Relaxed surfaces of FeNi3B2 (Fmm2)

Miller indices refer to the conventional cell with roughly a = 4.2 Å, b = 7.0 Å, c = 7.0 Å. A slab's termination, or an adsorbate's site, needn't be the most stable one. Unless it was free, the lattice is the bulk crystal's, which may come from another functional.

A (113) slab (12 B, 6 Fe and 18 Ni atoms, net moment 19.2 μB), relaxed in r2SCAN with the first 12 atoms held:
36
Lattice="4.1555 0 0 -1.0323 6.4369 0 0 0 24.9111" pbc="T T F"
B 3.119 0.564 10.987
Ni 0.005 4.031 11.155
Fe 1.041 0.232 11.498
Ni 2.082 2.386 11.487
Ni 2.086 5.038 11.808
B 0.004 2.075 11.966
B 1.045 3.586 12.945
Ni 3.12 0.617 13.114
Ni 0.009 5.408 13.445
Fe 3.123 3.255 13.457
Ni 1.044 1.624 13.766
B 2.087 5.097 13.924
B 2.016 0.954 7.247
Fe -0.052 0.469 7.385
Ni 3.127 4.227 7.448
Ni 0.985 2.733 7.583
B 3.06 2.251 7.774
Ni 1.034 5.446 7.877
B 0.083 4.054 9.087
Ni 2.04 0.987 9.273
Fe 2.105 3.613 9.511
Ni 3.104 5.832 9.495
Ni -0.039 2.042 9.815
B 1.035 5.475 9.995
B 0.011 0.174 14.901
Ni 1.07 3.597 15.129
Ni 3.123 1.987 15.391
Fe 1.053 6.232 15.487
Ni 3.152 4.653 15.645
B 0.963 1.609 15.817
Ni -0.031 0.203 17.033
B 2.135 3.408 17.131
Fe 0.003 2.832 17.428
Ni 2.037 1.429 17.484
Ni 1.062 5.079 17.488
B 3.161 4.748 17.659

A (131) slab (12 B, 6 Fe and 18 Ni atoms, net moment 19.3 μB), relaxed in r2SCAN with the first 12 atoms held:
36
Lattice="4.0717 0 0 0.8843 6.4589 0 0 0 25.0953" pbc="T T F"
B 3.975 1.965 11.054
Fe 2.906 5.453 11.227
Ni 1.945 1.633 11.554
Ni 0.882 3.787 11.553
Ni 4.9 6.437 11.887
B 2.913 3.45 12.05
B 1.85 4.935 13.046
Fe 3.968 1.964 13.219
Ni 1.945 0.298 13.545
Ni 3.891 4.603 13.546
Ni 1.891 2.948 13.879
B 4.86 6.42 14.042
B 1.068 2.445 7.288
Fe 3.974 5.85 7.261
Ni 3.084 2.075 7.491
Ni 2.018 4.271 7.593
Ni 1.024 0.487 7.908
B 4.062 3.799 7.856
B 2.873 5.491 9.092
Fe 0.966 2.459 9.302
Ni 3.021 0.832 9.548
Ni 0.848 5.099 9.519
Ni 2.971 3.478 9.883
B 0.977 0.448 10.05
B 2.898 1.449 15.039
Fe 1.81 4.903 15.268
Ni 3.921 3.268 15.522
Ni 0.855 1.069 15.558
Ni 3.813 5.948 15.82
B 1.932 2.813 15.957
Fe 2.9 1.456 17.298
B 0.707 4.6 17.384
Ni 2.777 4.146 17.468
Ni 0.85 2.622 17.639
Ni 1.709 6.313 17.629
B 3.721 5.916 17.86

A (111) slab (8 B, 4 Fe and 12 Ni atoms, net moment 12.6 μB), relaxed in r2SCAN with the first 10 atoms held:
24
Lattice="4.0717 0 0 -1.0625 4.0174 0 0 0 25.8827" pbc="T T F"
B -0.096 3.201 10.537
Fe 0.959 1.33 10.816
Ni 2.953 1.858 11.877
B 2.913 3.996 12.138
Ni 0.882 3.46 12.408
Ni 0.882 1.314 13.475
B 2.913 0.775 13.739
Fe 2.906 2.922 14.018
Ni 0.828 3.45 15.079
B 1.85 1.571 15.34
Ni -0.002 2.08 7.182
B 2.01 1.621 7.486
Fe 1.997 3.742 7.463
Ni 0.993 0.236 8.632
B 0.983 2.406 8.907
Ni 3.017 1.87 9.263
Ni 1.933 3.737 10.27
Ni -0.173 1.031 15.597
Ni 2.827 2.904 16.635
B 0.78 2.357 16.929
Fe 1.885 0.497 17.279
Ni -0.159 1.012 18.292
B -0.282 3.071 18.44
Ni 1.746 2.657 18.703

A (101) slab (12 B, 6 Fe and 18 Ni atoms, net moment 19.2 μB), relaxed in r2SCAN with the first 14 atoms held:
36
Lattice="4.0717 0 0 0 7.195 0 0 0 24.2655" pbc="T T F"
Ni 4.016 3.597 10.043
Fe 0.959 0 10.646
B 3.975 1.799 11.229
Ni 1.945 2.399 11.232
Ni 1.945 4.796 11.232
B 3.975 5.396 11.229
Ni 2.953 0 11.831
Fe 3.968 3.597 12.434
Ni 0.882 1.199 13.02
B 2.913 1.799 13.017
B 2.913 5.396 13.017
Ni 0.882 5.996 13.02
Ni 1.891 3.597 13.619
Fe 2.906 0 14.222
Fe 3.028 0 7.085
Ni 4.07 2.327 7.706
Ni 4.07 4.868 7.706
B 1.996 1.704 7.772
B 1.996 5.491 7.772
Ni 0.944 0 8.258
Fe 2.012 3.597 8.584
B 0.971 1.833 9.435
B 0.971 5.362 9.435
Ni 3.004 1.189 9.489
Ni 3.004 6.006 9.489
B 1.844 1.787 14.797
Ni 3.894 2.404 14.758
Ni 3.894 4.791 14.758
B 1.844 5.408 14.797
Ni 0.8 0 15.633
Fe 1.958 3.597 16.019
Ni 2.803 1.263 16.532
B 0.794 1.818 16.492
B 0.794 5.377 16.492
Ni 2.803 5.932 16.532
Ni 4 3.597 17.07

A (130) slab (22 B, 11 Fe and 33 Ni atoms, net moment 35.7 μB), relaxed in r2SCAN:
66
Lattice="7.0008 0 0 0 7.2026 0 0 0 24.5297" pbc="T T F"
Ni 0 2.347 7.135
Ni 0.002 4.763 7.127
Fe 5.834 7.093 7.14
B 1.607 3.565 7.171
B 5.384 3.531 7.263
B 1.978 5.227 7.424
Ni 1.175 7.003 7.361
Ni 3.502 4.021 7.885
Fe 2.351 1.761 7.992
B 5.178 5.222 7.964
Ni 4.704 1.768 8.126
Ni 3.494 6.505 8.09
B 5.213 0.025 9.181
B 1.746 0.1 9.239
Ni 6.991 1.198 9.173
Ni 1.186 3.529 9.208
Fe 5.862 3.594 9.234
Ni 6.906 5.987 9.181
Ni 3.499 3.023 10.149
Fe 2.315 5.395 10.078
Ni 3.502 0.61 10.171
B 1.749 1.784 10.206
B 5.238 1.801 10.204
Ni 4.642 5.402 10.161
Ni 0.002 2.406 11.247
B 1.761 3.597 11.241
B 5.229 3.607 11.247
Ni 0.011 4.8 11.235
Ni 1.166 7.176 11.23
Fe 5.835 7.189 11.222
Fe 2.347 1.802 12.265
Ni 4.667 1.802 12.265
Ni 3.488 4.202 12.266
B 1.749 5.403 12.265
B 5.229 5.403 12.265
Ni 3.488 6.604 12.264
B 1.761 0.007 13.289
Ni 0.002 1.198 13.282
Ni 1.166 3.631 13.299
Fe 5.835 3.617 13.308
Ni 0.011 6.006 13.295
B 5.229 7.2 13.282
B 1.749 1.82 14.324
B 5.238 1.802 14.326
Ni 3.499 0.581 14.38
Ni 3.502 2.994 14.358
Ni 4.642 5.405 14.369
Fe 2.315 5.411 14.452
Fe 5.862 0.01 15.296
Ni 1.186 0.075 15.321
B 1.746 3.504 15.291
B 5.213 3.579 15.349
Ni 6.906 4.82 15.348
Ni 6.991 2.406 15.357
Ni 4.704 1.836 16.404
Ni 3.494 4.301 16.44
Fe 2.351 1.843 16.537
B 5.178 5.585 16.566
Ni 3.502 6.786 16.645
B 1.978 5.579 17.105
Ni 1.175 3.803 17.169
B 5.384 0.073 17.266
B 1.607 0.039 17.359
Ni 0 1.256 17.395
Fe 5.834 3.714 17.39
Ni 0.002 6.044 17.403

A (110) slab (12 B, 6 Fe and 18 Ni atoms, net moment 20.1 μB), relaxed in r2SCAN:
36
Lattice="4.1555 0 0 0 7.0008 0 0 0 24.3431" pbc="T T F"
Ni 0.064 6.999 7.236
Fe 3.098 4.731 7.594
Ni 3.085 2.263 7.715
B 1.087 1.681 7.787
B 1.058 5.362 7.812
Ni 2.146 0.006 8.277
Ni 1.025 3.508 8.601
Fe 4.144 1.151 9.499
B 2.047 1.779 9.478
B 2.047 5.246 9.459
Ni 4.118 5.816 9.521
Ni 3.09 3.505 10.015
Ni 2.079 6.996 10.683
B 3.114 1.757 11.262
Ni 1.041 2.33 11.27
Fe 1.039 4.644 11.269
B 3.104 5.239 11.283
Ni 0.002 6.993 11.905
Ni 3.122 3.492 12.438
Fe 2.085 1.143 13.074
B 0.019 1.739 13.06
B 0.009 5.258 13.081
Ni 2.082 5.83 13.074
Ni 1.044 3.496 13.66
Ni 0.033 0.005 14.329
Ni 3.16 2.316 14.822
Fe 3.135 4.651 14.844
B 1.077 1.746 14.884
B 1.077 5.279 14.866
Ni 2.098 0.008 15.742
Ni 0.977 3.506 16.066
B 2.065 1.862 16.531
B 2.036 5.182 16.556
Ni 0.038 5.763 16.628
Fe 0.026 1.231 16.749
Ni 3.059 3.498 17.107
